Relaxed surfaces of SrAu2GeS4 (I222)

Miller indices refer to the conventional cell with roughly a = 6.3 Å, b = 7.5 Å, c = 7.9 Å. A slab's termination, or an adsorbate's site, needn't be the most stable one. Unless it was free, the lattice is the bulk crystal's, which may come from another functional.

A (001) slab (6 Au, 3 Ge, 12 S and 3 Sr atoms), relaxed in r2SCAN+rVV10 with the first 8 atoms held:
24
Lattice="6.3513 0 0 0 7.498 0 0 0 25.9493" pbc="T T F"
S 4.434 1.318 11.667
S 1.917 6.18 11.667
Ge 3.176 0 12.975
Au 0 1.459 12.975
Sr 3.176 3.749 12.975
Au 0 6.039 12.975
S 1.917 1.318 14.282
S 4.434 6.18 14.282
S 5.245 2.23 7.718
S 1.106 5.268 7.718
Au 3.246 2.279 8.9
Ge 0 3.749 8.937
Au 3.105 5.219 8.9
Sr 0 0 9.472
S 1.388 2.555 10.273
S 4.964 4.943 10.273
S 4.964 2.555 15.676
S 1.388 4.943 15.676
Sr 0 0 16.477
Au 3.105 2.279 17.049
Ge 0 3.749 17.013
Au 3.246 5.219 17.049
S 1.106 2.23 18.231
S 5.245 5.268 18.231
